Relaxed surfaces of NiFe3 (P4/nmm)

Miller indices refer to the conventional cell with roughly a = 2.9 Å, c = 11.5 Å. A slab's termination, or an adsorbate's site, needn't be the most stable one. Unless it was free, the lattice is the bulk crystal's, which may come from another functional.

A (001) slab (6 Fe and 2 Ni atoms, net moment 17.1 μB), relaxed in RPBE:
8
Lattice="2.8919 0 0 0 2.8919 0 0 0 24.0225" pbc="T T F"
Ni 2.169 2.169 7.08
Fe 0.723 0.723 8.386
Fe 2.169 2.169 9.861
Fe 0.723 0.723 11.282
Fe 2.169 2.169 12.74
Fe 0.723 0.723 14.161
Fe 2.169 2.169 15.636
Ni 0.723 0.723 16.943

A (001) slab with N added as an adsorbate (30 Fe, 1 N and 10 Ni atoms, net moment 83.2 μB), relaxed in RPBE with the first 20 atoms held:
41
Lattice="2.8919 5.7838 0 -5.7838 2.8919 0 0 0 24.0225" pbc="T T F"
Ni -3.615 2.169 5.83
Ni -0.723 2.169 5.83
Ni -3.615 5.061 5.83
Ni -0.723 5.061 5.83
Ni 2.169 5.061 5.83
Fe -5.061 3.615 7.136
Fe -2.169 3.615 7.136
Fe 0.723 3.615 7.136
Fe -2.169 6.507 7.136
Fe 0.723 6.507 7.136
Fe -3.615 2.169 8.611
Fe -0.723 2.169 8.611
Fe -3.615 5.061 8.611
Fe -0.723 5.061 8.611
Fe 2.169 5.061 8.611
Fe -5.061 3.615 10.032
Fe -2.169 3.615 10.032
Fe 0.723 3.615 10.032
Fe -2.169 6.507 10.032
Fe 0.723 6.507 10.032
Fe -3.615 2.169 11.48
Fe -0.723 2.169 11.485
Fe -3.615 5.06 11.485
Fe -0.723 5.061 11.485
Fe 2.169 5.061 11.485
Fe -5.067 3.629 12.907
Fe -2.155 3.621 12.907
Fe 0.723 3.615 12.913
Fe -2.183 6.501 12.907
Fe 0.729 6.493 12.907
Fe -3.615 2.169 14.195
Fe -0.678 2.15 14.395
Fe -0.742 5.016 14.395
Fe -3.596 5.106 14.395
Fe 2.124 5.079 14.395
Ni -4.974 3.531 15.72
Ni -2.253 3.528 15.72
Ni 0.723 3.615 15.708
Ni -2.085 6.594 15.72
Ni 0.636 6.59 15.72
N -3.615 2.169 16.057

A (001) slab with O added as an adsorbate (30 Fe, 10 Ni and 1 O atoms, net moment 85.4 μB), relaxed in RPBE with the first 20 atoms held:
41
Lattice="2.8919 5.7838 0 -5.7838 2.8919 0 0 0 24.0225" pbc="T T F"
Ni -3.615 2.169 5.83
Ni -0.723 2.169 5.83
Ni -3.615 5.061 5.83
Ni -0.723 5.061 5.83
Ni 2.169 5.061 5.83
Fe -5.061 3.615 7.136
Fe -2.169 3.615 7.136
Fe 0.723 3.615 7.136
Fe -2.169 6.507 7.136
Fe 0.723 6.507 7.136
Fe -3.615 2.169 8.611
Fe -0.723 2.169 8.611
Fe -3.615 5.061 8.611
Fe -0.723 5.061 8.611
Fe 2.169 5.061 8.611
Fe -5.061 3.615 10.032
Fe -2.169 3.615 10.032
Fe 0.723 3.615 10.032
Fe -2.169 6.507 10.032
Fe 0.723 6.507 10.032
Fe -3.615 2.17 11.487
Fe -0.724 2.169 11.487
Fe -3.614 5.061 11.487
Fe -0.723 5.06 11.487
Fe 2.169 5.061 11.487
Fe -5.052 3.616 12.909
Fe -2.169 3.615 12.921
Fe 0.714 3.614 12.909
Fe -2.168 6.498 12.908
Fe 0.722 6.516 12.909
Fe 2.169 5.061 14.288
Fe -3.582 2.145 14.4
Fe -0.699 2.202 14.4
Fe -3.639 5.028 14.4
Fe -0.756 5.085 14.4
Ni -5.091 3.55 15.718
Ni -2.169 3.615 15.701
Ni 0.754 3.68 15.717
Ni -2.233 6.537 15.717
Ni 0.788 6.476 15.718
O 2.171 5.059 16.388

A (001) slab (30 Fe and 10 Ni atoms, net moment 85.8 μB), relaxed in RPBE with the first 20 atoms held:
40
Lattice="2.8919 5.7838 0 -5.7838 2.8919 0 0 0 24.0225" pbc="T T F"
Ni -3.615 2.169 5.83
Ni -0.723 2.169 5.83
Ni -3.615 5.061 5.83
Ni -0.723 5.061 5.83
Ni 2.169 5.061 5.83
Fe -5.061 3.615 7.136
Fe -2.169 3.615 7.136
Fe 0.723 3.615 7.136
Fe -2.169 6.507 7.136
Fe 0.723 6.507 7.136
Fe -3.615 2.169 8.611
Fe -0.723 2.169 8.611
Fe -3.615 5.061 8.611
Fe -0.723 5.061 8.611
Fe 2.169 5.061 8.611
Fe -5.061 3.615 10.032
Fe -2.169 3.615 10.032
Fe 0.723 3.615 10.032
Fe -2.169 6.507 10.032
Fe 0.723 6.507 10.032
Fe -3.615 2.169 11.491
Fe -0.723 2.169 11.491
Fe -3.615 5.061 11.491
Fe -0.723 5.061 11.491
Fe 2.169 5.061 11.489
Fe -5.06 3.614 12.912
Fe -2.169 3.615 12.914
Fe 0.723 3.616 12.912
Fe -2.17 6.507 12.912
Fe 0.724 6.507 12.912
Fe -3.615 2.167 14.391
Fe -0.721 2.169 14.391
Fe -3.617 5.061 14.391
Fe -0.722 5.063 14.391
Fe 2.169 5.061 14.393
Ni -5.061 3.613 15.701
Ni -2.169 3.615 15.694
Ni 0.723 3.617 15.701
Ni -2.17 6.506 15.701
Ni 0.725 6.506 15.701
